Relaxed surfaces of In5N5Mg7S15Zn8 (Pmc21)

Miller indices refer to the conventional cell with roughly a = 39.0 Å, b = 6.5 Å, c = 6.1 Å. A slab's termination, or an adsorbate's site, needn't be the most stable one. Unless it was free, the lattice is the bulk crystal's, which may come from another functional.

A (100) slab (10 In, 14 Mg, 10 N, 30 S and 16 Zn atoms), relaxed in r2SCAN with the first 58 atoms held:
80
Lattice="6.1096 0 0 0 6.506 0 0 0 51.4158" pbc="T T F"
S 0.969 2.138 13.191
S 4.024 4.368 13.191
Zn 3.276 2.187 13.254
Zn 0.222 4.319 13.254
Mg 0.255 1.108 15.274
S 3.947 1.224 15.274
S 0.892 5.282 15.274
Mg 3.31 5.398 15.274
Zn 3.276 2.187 17.295
Zn 0.222 4.319 17.295
S 0.969 2.138 17.357
S 4.024 4.368 17.357
S 4.023 1.114 19.212
S 0.969 5.392 19.212
Zn 0.221 1.067 19.274
Zn 3.276 5.439 19.274
S 0.892 2.033 21.292
Mg 3.31 2.141 21.296
Mg 0.255 4.365 21.296
S 3.947 4.473 21.292
Zn 0.22 1.073 23.311
Zn 3.275 5.433 23.311
S 4.023 1.107 23.379
S 0.968 5.399 23.379
S 0.97 2.158 25.219
S 4.024 4.348 25.219
Zn 3.276 2.166 25.303
Zn 0.222 4.34 25.303
Mg 0.24 1.129 27.284
S 3.928 1.201 27.327
S 0.873 5.305 27.327
Mg 3.295 5.377 27.284
S 0.883 2.12 29.427
S 3.938 4.386 29.427
Mg 3.35 1.994 29.591
Mg 0.295 4.512 29.591
N 3.863 1.05 31.339
N 0.808 5.456 31.339
In 6.039 0.935 31.449
In 2.984 5.571 31.449
N 0.774 2.202 33.03
In 3.041 2.215 33.007
N 3.829 4.304 33.03
In 6.096 4.291 33.007
N 3.817 1.056 34.733
In 6.092 1.053 34.733
N 0.762 5.45 34.733
In 3.038 5.453 34.733
N 0.774 2.202 36.435
N 3.829 4.304 36.435
In 3.041 2.215 36.458
In 6.096 4.291 36.458
In 6.039 0.935 38.016
In 2.984 5.571 38.016
N 3.863 1.05 38.126
N 0.808 5.456 38.126
Mg 3.35 1.994 39.874
Mg 0.295 4.512 39.874
S 3.967 1.229 7.049
S 0.912 5.277 7.049
Zn 6.05 0.697 7.626
Zn 2.996 5.809 7.626
Mg 3.329 2.171 9.184
Mg 0.275 4.335 9.184
S 0.895 1.994 9.275
S 3.95 4.512 9.275
Zn 0.211 1.047 11.301
S 4.011 1.139 11.314
S 0.956 5.367 11.314
Zn 3.265 5.459 11.301
S 0.874 2.103 40.065
S 3.929 4.403 40.065
S 3.932 1.224 42.132
S 0.878 5.282 42.132
Mg 0.258 1.109 42.252
Mg 3.313 5.397 42.252
Zn 2.993 2.533 43.772
Zn 6.048 3.973 43.772
S 0.904 2.053 44.373
S 3.959 4.453 44.373

A (010) slab (20 In, 28 Mg, 20 N, 60 S and 32 Zn atoms), relaxed in r2SCAN:
160
Lattice="6.1096 0 0 0 38.9165 0 0 0 25.2754" pbc="T T F"
S 3.964 9.625 6.814
S 3.954 17.402 6.821
S 3.954 21.514 6.821
S 3.964 29.291 6.814
S 3.847 13.519 6.926
S 3.847 25.398 6.926
S 3.898 5.395 7.145
S 3.898 33.522 7.145
Mg 0.018 13.515 7.432
Mg 0.018 25.402 7.432
Zn 6.037 9.542 7.531
Zn 6.024 17.472 7.54
Zn 6.024 21.444 7.54
Zn 6.037 29.374 7.531
N 3.918 1.75 7.706
Mg 0.101 5.251 7.71
Mg 0.101 33.666 7.71
N 3.918 37.167 7.706
In 5.962 1.763 7.884
In 5.962 37.154 7.884
Mg 3.362 7.606 8.027
Zn 3.366 11.522 7.999
Zn 3.363 15.51 8.008
Mg 3.361 19.458 7.974
Zn 3.363 23.406 8.008
Zn 3.366 27.395 7.999
Mg 3.362 31.31 8.027
S 0.9 7.546 8.085
S 0.905 19.458 8.109
S 0.9 31.371 8.085
S 1.001 11.445 8.188
S 0.998 15.582 8.199
S 0.998 23.334 8.199
S 1.001 27.472 8.188
N 0.855 3.547 8.508
In 3.053 3.479 8.541
N 0.855 35.369 8.508
In 3.053 35.438 8.541
N 0.862 0 8.597
In 3.103 0 8.553
S 4.042 11.492 10.294
S 4.041 15.577 10.302
S 4.041 23.339 10.302
S 4.042 27.425 10.294
S 3.957 7.617 10.43
Zn 0.244 11.545 10.424
Zn 0.243 15.528 10.436
S 3.963 19.458 10.408
Zn 0.243 23.389 10.436
Zn 0.244 27.372 10.424
S 3.957 31.299 10.43
In 6.071 3.457 10.533
Mg 0.275 7.664 10.461
Mg 0.288 19.458 10.499
Mg 0.275 31.252 10.461
In 6.071 35.459 10.533
N 3.907 3.594 10.583
N 3.907 35.323 10.583
In 0.019 0 10.712
N 3.891 0 10.687
Mg 3.396 5.393 11.379
Mg 3.355 13.532 11.445
Mg 3.355 25.385 11.445
Mg 3.396 33.524 11.379
S 0.93 5.565 11.509
Zn 3.332 9.612 11.469
S 0.915 13.534 11.451
Zn 3.329 17.463 11.465
Zn 3.329 21.454 11.465
S 0.915 25.382 11.451
Zn 3.332 29.304 11.469
S 0.93 33.352 11.509
N 0.85 1.804 11.614
In 3.111 1.829 11.596
S 1.009 9.684 11.584
S 1.005 17.402 11.584
S 1.005 21.514 11.584
S 1.009 29.232 11.584
N 0.85 37.113 11.614
In 3.111 37.088 11.596
In 0.056 1.829 13.68
N 3.905 1.804 13.661
S 4.064 9.684 13.691
S 4.06 17.402 13.691
S 4.06 21.514 13.691
S 4.064 29.232 13.691
In 0.056 37.088 13.68
N 3.905 37.113 13.661
S 3.985 5.565 13.766
Zn 0.277 9.612 13.806
Mg 0.301 13.532 13.831
S 3.97 13.534 13.824
Zn 0.275 17.463 13.81
Zn 0.275 21.454 13.81
Mg 0.301 25.385 13.831
S 3.97 25.382 13.824
Zn 0.277 29.304 13.806
S 3.985 33.352 13.766
Mg 0.341 5.393 13.896
Mg 0.341 33.524 13.896
N 0.836 0 14.588
In 3.073 0 14.564
In 3.016 3.457 14.742
N 0.852 3.594 14.693
N 0.852 35.323 14.693
In 3.016 35.459 14.742
S 0.902 7.617 14.845
Mg 3.33 7.664 14.814
Zn 3.298 15.528 14.84
Mg 3.342 19.458 14.776
Zn 3.298 23.389 14.84
S 0.902 31.299 14.845
Mg 3.33 31.252 14.814
Zn 3.299 11.545 14.851
S 0.908 19.458 14.867
Zn 3.299 27.372 14.851
S 0.987 11.492 14.982
S 0.986 15.577 14.973
S 0.986 23.339 14.973
S 0.987 27.425 14.982
In 0.048 0 16.722
N 3.917 0 16.678
In 6.108 3.479 16.734
In 6.108 35.438 16.734
N 3.91 3.547 16.767
N 3.91 35.369 16.767
S 4.056 11.445 17.087
S 4.053 15.582 17.077
S 4.053 23.334 17.077
S 4.056 27.472 17.087
S 3.955 7.546 17.19
Mg 0.307 7.606 17.249
S 3.96 19.458 17.167
Mg 0.307 31.31 17.249
S 3.955 31.371 17.19
Zn 0.311 11.522 17.276
Zn 0.308 15.51 17.267
Mg 0.306 19.458 17.301
Zn 0.308 23.406 17.267
Zn 0.311 27.395 17.276
In 2.908 1.763 17.391
In 2.908 37.154 17.391
N 0.863 1.75 17.57
Mg 3.155 5.251 17.565
Mg 3.155 33.666 17.565
N 0.863 37.167 17.57
Zn 2.983 9.542 17.744
Zn 2.969 17.472 17.735
Zn 2.969 21.444 17.735
Zn 2.983 29.374 17.744
Mg 3.073 13.515 17.844
Mg 3.073 25.402 17.844
S 0.843 5.395 18.131
S 0.843 33.522 18.131
S 0.792 13.519 18.349
S 0.792 25.398 18.349
S 0.909 9.625 18.461
S 0.899 17.402 18.454
S 0.899 21.514 18.454
S 0.909 29.291 18.461

A (100) slab (10 In, 14 Mg, 10 N, 30 S and 16 Zn atoms), relaxed in r2SCAN with the first 56 atoms held:
80
Lattice="6.1096 0 0 0 6.506 0 0 0 51.4018" pbc="T T F"
S 4.023 1.114 13.19
S 0.969 5.392 13.19
Zn 0.221 1.067 13.252
Zn 3.276 5.439 13.252
S 0.892 2.033 15.27
Mg 3.31 2.141 15.275
Mg 0.255 4.365 15.275
S 3.947 4.473 15.27
Zn 0.22 1.073 17.29
Zn 3.275 5.433 17.29
S 4.023 1.107 17.357
S 0.968 5.399 17.357
S 0.97 2.158 19.198
S 4.024 4.348 19.198
Zn 3.276 2.166 19.282
Zn 0.222 4.34 19.282
Mg 0.24 1.129 21.262
S 3.928 1.201 21.306
S 0.873 5.305 21.306
Mg 3.295 5.377 21.262
S 0.883 2.12 23.406
S 3.938 4.386 23.406
Mg 3.35 1.994 23.569
Mg 0.295 4.512 23.569
N 3.863 1.05 25.317
N 0.808 5.456 25.317
In 6.039 0.935 25.428
In 2.984 5.571 25.428
N 0.774 2.202 27.009
In 3.041 2.215 26.985
N 3.829 4.304 27.009
In 6.096 4.291 26.985
N 3.817 1.056 28.711
In 6.092 1.053 28.711
N 0.762 5.45 28.711
In 3.038 5.453 28.711
N 0.774 2.202 30.414
In 3.041 2.215 30.437
N 3.829 4.304 30.414
In 6.096 4.291 30.437
In 6.039 0.935 31.994
In 2.984 5.571 31.994
N 3.863 1.05 32.105
N 0.808 5.456 32.105
Mg 3.35 1.994 33.853
Mg 0.295 4.512 33.853
S 0.883 2.12 34.016
S 3.938 4.386 34.016
S 3.928 1.201 36.116
S 0.873 5.305 36.116
Mg 0.24 1.129 36.16
Mg 3.295 5.377 36.16
Zn 3.276 2.166 38.141
Zn 0.222 4.34 38.141
S 0.97 2.158 38.224
S 4.024 4.348 38.224
S 0.911 2.025 7.047
S 3.966 4.481 7.047
Zn 2.995 2.556 7.624
Zn 6.049 3.95 7.624
Mg 0.273 1.082 9.183
Mg 3.328 5.424 9.183
S 3.949 1.258 9.274
S 0.894 5.248 9.274
S 0.956 2.115 11.312
Zn 3.264 2.206 11.3
Zn 0.21 4.3 11.3
S 4.01 4.391 11.312
Zn 0.208 1.055 40.106
S 4.008 1.13 40.088
S 0.954 5.376 40.088
Zn 3.262 5.451 40.106
S 0.891 1.999 42.133
S 3.946 4.507 42.133
Mg 3.325 2.166 42.217
Mg 0.27 4.34 42.217
Zn 6.046 0.699 43.781
Zn 2.991 5.807 43.781
S 3.962 1.227 44.355
S 0.907 5.279 44.355

A (110) slab (20 In, 28 Mg, 20 N, 60 S and 32 Zn atoms), relaxed in r2SCAN:
160
Lattice="6.1096 0 0 0 39.4566 0 0 0 28.1519" pbc="T T F"
S 3.979 8.894 6.703
Zn 6.077 9.073 7.422
S 0.939 11.082 7.623
S 3.911 4.823 7.7
S 4.021 23.001 7.689
Zn 3.077 10.511 7.954
Mg 3.365 7.113 8.236
Mg 0.11 4.825 8.304
S 0.901 7.141 8.291
Zn 6.101 23.339 8.396
S 3.87 19.257 8.454
S 0.841 25.404 8.493
Mg 3.115 24.864 8.829
N 3.921 1.386 8.915
Mg 0.042 19.369 8.94
S 3.987 15.461 8.968
In 5.963 1.437 9.091
Zn 3.38 21.375 9.204
In 3.055 3.229 9.444
N 0.861 3.298 9.399
S 1.018 21.522 9.364
N 3.919 37.409 9.515
S 3.901 33.736 9.576
Zn 6.063 15.491 9.693
In 5.962 37.43 9.697
S 4.021 11.442 9.821
Zn 0.241 11.495 9.778
Zn 3.379 17.501 9.867
S 3.983 29.528 9.959
S 1.016 17.47 10.052
Mg 0.103 33.974 10.112
N 0.864 39.285 10.101
In 3.103 39.274 10.057
Mg 3.331 13.725 10.499
S 3.953 7.646 10.586
Mg 0.277 7.694 10.604
S 0.894 13.618 10.582
N 0.857 35.782 10.619
In 3.054 35.854 10.639
Zn 6.06 29.712 10.675
Mg 0.271 25.764 10.812
Mg 3.367 31.72 10.831
S 3.94 25.754 10.928
S 0.905 31.783 10.877
Zn 3.312 9.784 11.319
S 0.99 9.891 11.345
In 6.074 3.572 11.405
N 3.909 3.715 11.429
S 4.043 21.906 11.447
Zn 3.328 27.98 11.52
Zn 0.253 21.872 11.567
S 0.993 27.958 11.67
Mg 3.396 5.622 11.91
S 0.93 5.814 12.01
S 4.043 17.851 12.136
In 0.02 0.2 12.181
N 3.892 0.196 12.156
Zn 0.248 17.927 12.237
S 0.983 23.944 12.342
Zn 3.311 23.955 12.312
In 6.073 36.222 12.598
In 3.112 2.154 12.735
N 3.908 36.097 12.669
N 0.852 2.132 12.758
Mg 0.284 14.016 12.931
S 3.958 14.066 12.878
S 0.916 20.067 12.906
Mg 3.357 20.068 12.903
Mg 0.275 32.074 13.236
S 3.957 32.115 13.204
N 0.851 38.036 13.381
In 3.112 38.009 13.366
Zn 0.273 10.179 13.548
S 4.059 10.253 13.467
Zn 3.323 16.204 13.62
S 0.996 16.246 13.658
S 4.048 28.308 13.742
Mg 3.396 34.465 13.765
Zn 0.252 28.211 13.886
S 0.931 34.317 13.924
S 3.986 6.213 14.228
Zn 3.307 12.318 14.266
Mg 0.341 6.064 14.387
S 0.993 12.222 14.41
Zn 0.268 24.325 14.532
S 4.05 24.284 14.494
Zn 3.328 30.351 14.604
S 1.004 30.276 14.685
In 0.057 2.521 14.786
N 3.906 2.493 14.771
S 0.902 8.414 14.948
Mg 3.33 8.455 14.916
Mg 0.302 20.461 15.249
S 3.971 20.462 15.246
Mg 3.339 26.514 15.221
S 0.903 26.463 15.274
In 0.058 38.376 15.417
N 3.906 38.397 15.394
N 0.854 4.432 15.483
In 3.018 4.308 15.554
Zn 0.257 16.575 15.84
S 4.038 16.585 15.81
Zn 3.303 22.602 15.915
N 0.837 0.877 15.996
In 3.075 0.873 15.971
S 0.989 22.679 16.016
S 3.985 34.715 16.142
Mg 0.341 34.907 16.242
S 4.048 12.571 16.482
Zn 0.273 12.549 16.632
Zn 3.307 18.658 16.585
S 0.988 18.623 16.705
N 0.854 36.815 16.723
In 3.019 36.957 16.747
S 4.045 30.639 16.807
Zn 0.257 30.745 16.833
S 0.885 14.775 17.224
S 3.96 8.746 17.275
Mg 0.312 8.809 17.321
Mg 3.326 14.765 17.34
N 3.912 4.747 17.533
In 6.109 4.675 17.513
Zn 3.005 10.817 17.477
Mg 3.332 32.836 17.548
S 3.949 26.911 17.57
S 0.898 32.883 17.566
Mg 0.276 26.805 17.653
Mg 3.158 6.556 18.04
N 3.919 1.244 18.051
In 0.049 1.255 18.095
S 4.071 23.06 18.1
S 0.928 11.001 18.193
Zn 0.324 23.028 18.285
S 0.966 29.088 18.331
Zn 3.296 29.034 18.374
In 2.908 3.099 18.455
Zn 3.008 25.039 18.459
N 0.864 3.121 18.637
S 0.847 6.793 18.576
In 0 37.3 18.708
S 4.073 19.007 18.788
N 3.915 37.231 18.753
Zn 0.325 19.154 18.948
In 2.909 39.093 19.061
Mg 3.097 21.16 19.212
S 0.932 25.068 19.184
N 0.866 39.143 19.237
Mg 0.06 15.665 19.323
S 3.896 15.125 19.659
S 0.815 21.272 19.698
Zn 3.046 17.191 19.756
Mg 3.165 35.704 19.848
Mg 0.31 33.417 19.916
S 3.956 33.388 19.861
Zn 0.023 30.019 20.198
S 0.966 17.528 20.463
S 3.994 29.447 20.529
S 0.857 35.707 20.452
Zn 3.022 31.456 20.73
S 0.924 31.635 21.449

A (310) slab (20 In, 28 Mg, 20 N, 60 S and 32 Zn atoms), relaxed in r2SCAN with the first 62 atoms held:
160
Lattice="6.1096 0 0 0 43.5367 0 0 0 25.8664" pbc="T T F"
N 0.808 2.563 10.904
Mg 0.24 7.165 11.034
S 0.97 9.471 11.029
In 2.984 2.515 11.056
S 3.928 7.158 11.118
Zn 3.276 9.4 11.073
Mg 0.255 13.967 11.242
S 0.969 16.291 11.226
S 3.947 14.02 11.337
Zn 3.276 16.257 11.296
Mg 0.255 20.807 11.447
S 0.969 23.13 11.434
Zn 3.276 23.096 11.505
S 3.947 20.859 11.551
S 0.968 29.975 11.649
Mg 3.35 36.918 11.637
Mg 0.255 27.65 11.658
Zn 3.275 29.93 11.71
S 3.947 27.694 11.757
S 0.883 36.828 11.822
Mg 0.24 34.468 11.898
S 3.928 34.539 11.942
N 3.829 41.028 12.159
In 6.096 41.001 12.158
N 0.762 43.063 12.421
In 3.038 43.065 12.423
In 6.039 3.354 12.728
N 3.863 3.504 12.781
Mg 3.35 5.49 12.842
S 0.883 5.693 12.881
Zn 0.222 10.375 13.016
S 4.024 10.453 12.986
S 0.968 12.569 13.1
Zn 3.275 12.645 13.1
Zn 0.221 17.213 13.203
S 4.023 17.29 13.218
S 0.969 19.407 13.301
Zn 3.276 19.484 13.317
Zn 0.222 24.052 13.412
S 4.024 24.13 13.427
S 0.969 26.247 13.511
Zn 3.276 26.323 13.525
Zn 0.22 30.892 13.628
S 4.023 30.967 13.628
S 0.97 33.084 13.743
Zn 3.276 33.162 13.712
S 3.938 37.844 13.848
Mg 0.295 38.047 13.886
N 0.808 40.033 13.947
In 2.984 40.183 14
N 3.817 0.473 14.308
In 6.092 0.472 14.305
N 0.774 2.509 14.569
In 3.041 2.536 14.57
S 0.873 8.998 14.786
Mg 3.295 9.069 14.831
S 3.938 6.709 14.906
Zn 0.22 13.607 15.019
S 0.892 15.842 14.971
Mg 0.295 6.619 15.092
S 4.023 13.562 15.079
Mg 3.31 15.887 15.07
S 3.965 7.215 6.956
S 0.924 9.589 7.117
S 3.982 14.066 7.174
S 0.932 16.435 7.313
S 3.983 20.904 7.386
S 0.933 23.273 7.526
Zn 6.072 7.611 7.552
Zn 3.05 9.132 7.627
S 3.978 27.763 7.603
Zn 6.104 14.443 7.747
Zn 3.059 15.988 7.83
S 0.93 30.126 7.752
S 3.847 34.873 7.836
Zn 6.105 21.282 7.957
Zn 3.061 22.827 8.041
Zn 6.101 28.136 8.176
Zn 3.059 29.686 8.269
Mg 0.068 35.224 8.253
N 0.803 37.046 8.273
In 2.809 36.997 8.558
N 3.857 41.276 8.741
In 5.904 41.501 8.931
N 0.811 43.311 8.914
S 3.87 3.636 8.967
S 0.885 6.026 8.952
Mg 3.356 6 8.974
Zn 0.24 10.587 9.074
In 2.856 43.062 9.127
S 4.017 10.53 9.168
S 0.889 12.861 9.156
Mg 3.337 12.887 9.189
Zn 0.245 17.425 9.273
Mg 0.103 3.764 9.447
S 4.023 17.372 9.385
S 0.892 19.696 9.364
Mg 3.341 19.732 9.404
Zn 0.244 24.271 9.483
S 4.022 24.213 9.594
S 0.89 26.54 9.572
Mg 3.338 26.575 9.612
Zn 0.242 31.148 9.707
S 0.841 33.422 9.748
S 4.01 31.097 9.799
Mg 3.294 33.471 9.794
In 6.036 38.163 9.81
N 3.878 38.074 10.036
N 0.782 40.108 10.292
In 3.025 40.064 10.321
N 3.855 0.589 10.723
In 6.065 0.619 10.697
Zn 0.276 20.468 15.304
S 4.044 20.458 15.294
S 0.881 22.767 15.261
Mg 3.322 22.801 15.412
Zn 0.281 27.327 15.506
S 4.047 27.312 15.494
S 0.883 29.62 15.476
Mg 3.324 29.655 15.619
S 4.05 34.138 15.689
Zn 0.283 34.178 15.728
S 0.878 36.463 15.708
In 6.046 40.913 15.719
Mg 3.323 36.476 15.84
N 3.872 40.871 15.827
In 3.026 42.846 16.017
N 0.801 42.881 15.976
N 3.835 3.419 16.443
In 6.079 3.458 16.418
Zn 2.97 12.148 16.521
N 0.814 5.459 16.695
Mg 0.064 17.297 16.742
Zn 3.074 18.941 16.708
In 2.974 5.359 16.921
Mg 0.261 10.18 16.915
S 3.9 10.121 16.983
S 0.859 12.543 16.999
Mg 0.057 24.223 17.021
Zn 3.072 25.854 16.959
S 3.887 16.921 17.2
S 0.962 19.439 17.241
Mg 0.055 31.073 17.238
Zn 3.069 32.699 17.167
Mg 3.185 39.695 17.318
S 3.888 23.849 17.517
S 0.962 26.365 17.482
In 5.927 0.422 17.571
Mg 0.076 37.712 17.596
S 3.886 30.693 17.729
S 0.963 33.211 17.707
N 3.88 0.187 17.784
In 2.856 1.991 17.776
S 0.84 39.948 17.867
N 0.808 2.217 17.967
S 3.866 37.503 17.955
In 5.847 6.559 18.152
N 3.842 6.497 18.449
Mg 3.077 8.302 18.461
S 0.759 8.698 18.854
